Relaxed crystal structures

NaSb3F10 (P63), relaxed in r2SCAN:
{"group": "P6_3", "cell": {"a": 8.227, "c": 7.636}, "sites": [["Na", "2b", "1/3", "2/3", 0], ["Sb", "6c", 0.1195, 0.34, 0.4139], ["F", "2b", "1/3", "2/3", 0.4234], ["F", "6c", 0.0363, 0.5423, 0.882], ["F", "6c", 0.1107, 0.8857, 0.8242], ["F", "6c", 0.1924, 0.3952, 0.1693]]}

NaSrBiF6 (P3), relaxed in LDA:
{"group": "P3", "cell": {"a": 6.034, "c": 3.69}, "sites": [["Bi", "1b", "1/3", "2/3", 0.28], ["Sr", "1c", "2/3", "1/3", 0.7649], ["Na", "1a", 0, 0, 0.0136], ["F", "3d", 0.3779, 0.3054, 0.2678], ["F", "3d", 0.6096, 0.7064, 0.7784]]}

NaPbBiF6 (P3), relaxed in r2SCAN:
{"group": "P3", "cell": {"a": 6.199, "c": 3.818}, "sites": [["Bi", "1b", "1/3", "2/3", 0.31], ["Pb", "1c", "2/3", "1/3", 0.7566], ["Na", "1a", 0, 0, -0.0129], ["F", "3d", 0.3701, 0.3066, 0.2601], ["F", "3d", 0.6057, 0.7076, 0.7584]]}

KNa2Bi3F12 (P3), relaxed in r2SCAN:
{"group": "P3", "cell": {"a": 6.145, "c": 7.536}, "sites": [["Bi", "1b", "1/3", "2/3", 0.145], ["Bi", "1b", "1/3", "2/3", 0.657], ["Bi", "1c", "2/3", "1/3", 0.3808], ["K", "1c", "2/3", "1/3", 0.8799], ["Na", "1a", 0, 0, 0.481], ["Na", "1a", 0, 0, 0.9989], ["F", "3d", 0.372, 0.3031, 0.1526], ["F", "3d", 0.379, 0.3061, 0.6052], ["F", "3d", 0.6071, 0.6911, 0.3784], ["F", "3d", 0.6098, 0.7288, 0.881]]}

NaSrBiF6 (Imm2), relaxed in r2SCAN:
{"group": "Imm2", "cell": {"a": 4.033, "b": 5.645, "c": 11.903}, "sites": [["Bi", "2a", 0, 0, 0], ["Sr", "2a", 0, 0, 0.3244], ["Na", "2a", 0, 0, 0.6644], ["F", "4d", 0, 0.2432, 0.152], ["F", "4d", 0, 0.2651, 0.4956], ["F", "4d", 0, 0.2459, 0.8344]]}

NaSrBiF6 (P-3), relaxed in r2SCAN:
{"group": "P-3", "cell": {"a": 6.146, "c": 7.514}, "sites": [["Bi", "2d", "1/3", "2/3", 0.1361], ["Sr", "2d", "1/3", "2/3", 0.6306], ["Na", "1a", 0, 0, 0], ["Na", "1b", 0, 0, 0.5], ["F", "6g", 0.3855, 0.308, 0.1147], ["F", "6g", 0.3852, 0.2888, 0.6338]]}
